Relaxed structures: Fm-3m TiC(100) on R3m InGaZnO4(11-20)

10 cells of TiC(100) on 2 of InGaZnO4(11-20), with [010] along [1-10-1]; the film is strained by +4.2% and +0.8% in the plane and −1.0% along its normal. The learned potential PET-MAD placed the film on the substrate, for up to three pairs of terminations. DFT then relaxed up to 6 Å on each side of the interface, with the rest of the substrate held and the rest of the film rigid, and the same atoms of each slab alone.

The strained slab of Fm-3m TiC(100) alone (60 C and 60 Ti atoms), relaxed in r2SCAN+rVV10:
120
Lattice="1.911 8.5737 0 -11.4659 0 0 0 0 24" pbc="T T F"
C -4.933 0.311 6.649
C -9.328 1.168 6.649
C -2.257 2.026 6.649
C -6.653 2.883 6.649
C 0.418 3.741 6.649
C -3.977 4.598 6.649
C -8.373 5.455 6.649
C -1.302 6.313 6.649
C -5.697 7.17 6.649
C 1.373 8.027 6.649
Ti -7.129 0.739 6.744
Ti -0.059 1.597 6.744
Ti -4.454 2.454 6.744
Ti -8.849 3.311 6.744
Ti -1.779 4.169 6.744
Ti -6.174 5.026 6.744
Ti 0.897 5.883 6.744
Ti -3.498 6.741 6.744
Ti -7.894 7.598 6.744
Ti -0.823 8.455 6.744
Ti -4.932 0.311 8.811
C -7.129 0.739 8.786
Ti -9.328 1.168 8.811
C -0.059 1.597 8.786
Ti -2.257 2.026 8.811
C -4.454 2.454 8.786
Ti -6.652 2.883 8.811
C -8.849 3.311 8.786
Ti 0.419 3.74 8.811
C -1.779 4.169 8.786
Ti -3.977 4.598 8.811
C -6.174 5.026 8.786
Ti -8.372 5.455 8.811
C 0.897 5.883 8.786
Ti -1.301 6.313 8.811
C -3.499 6.741 8.786
Ti -5.697 7.17 8.811
C -7.894 7.598 8.786
Ti 1.374 8.027 8.811
C -0.823 8.456 8.786
C -4.932 0.311 10.92
Ti -7.129 0.74 10.935
C -9.327 1.168 10.92
Ti -0.059 1.597 10.935
C -2.256 2.025 10.92
Ti -4.454 2.454 10.935
C -6.652 2.883 10.92
Ti -8.849 3.312 10.935
C 0.419 3.74 10.92
Ti -1.779 4.169 10.935
C -3.976 4.597 10.92
Ti -6.174 5.027 10.935
C -8.372 5.455 10.92
Ti 0.897 5.884 10.935
C -1.301 6.312 10.92
Ti -3.499 6.741 10.935
C -5.696 7.169 10.92
Ti -7.894 7.599 10.935
C 1.374 8.027 10.92
Ti -0.823 8.456 10.935
Ti -4.933 0.312 13.068
C -7.127 0.738 13.075
Ti -9.328 1.169 13.068
C -0.056 1.595 13.075
Ti -2.257 2.027 13.068
C -4.452 2.453 13.075
Ti -6.653 2.884 13.068
C -8.847 3.31 13.075
Ti 0.418 3.741 13.068
C -1.776 4.168 13.075
Ti -3.977 4.599 13.068
C -6.171 5.025 13.075
Ti -8.373 5.456 13.068
C 0.899 5.882 13.075
Ti -1.302 6.314 13.068
C -3.496 6.74 13.075
Ti -5.697 7.171 13.068
C -7.891 7.597 13.075
Ti 1.373 8.028 13.068
C -0.821 8.454 13.075
C -4.932 0.31 15.206
Ti -7.129 0.74 15.194
C -9.328 1.167 15.206
Ti -0.058 1.597 15.194
C -2.257 2.025 15.206
Ti -4.454 2.454 15.194
C -6.652 2.882 15.206
Ti -8.849 3.312 15.194
C 0.418 3.739 15.206
Ti -1.778 4.169 15.194
C -3.977 4.597 15.206
Ti -6.174 5.027 15.194
C -8.372 5.454 15.206
Ti 0.897 5.884 15.194
C -1.302 6.311 15.206
Ti -3.498 6.741 15.194
C -5.697 7.169 15.206
Ti -7.894 7.599 15.194
C 1.374 8.026 15.206
Ti -0.823 8.456 15.194
Ti -4.931 0.31 17.258
C -7.129 0.739 17.35
Ti -9.327 1.167 17.258
C -0.059 1.596 17.35
Ti -2.256 2.025 17.258
C -4.454 2.454 17.35
Ti -6.651 2.882 17.258
C -8.849 3.311 17.35
Ti 0.419 3.739 17.258
C -1.779 4.168 17.35
Ti -3.976 4.597 17.258
C -6.174 5.026 17.35
Ti -8.371 5.454 17.258
C 0.897 5.883 17.35
Ti -1.301 6.311 17.258
C -3.499 6.741 17.35
Ti -5.696 7.169 17.258
C -7.894 7.598 17.35
Ti 1.375 8.026 17.258
C -0.823 8.455 17.35
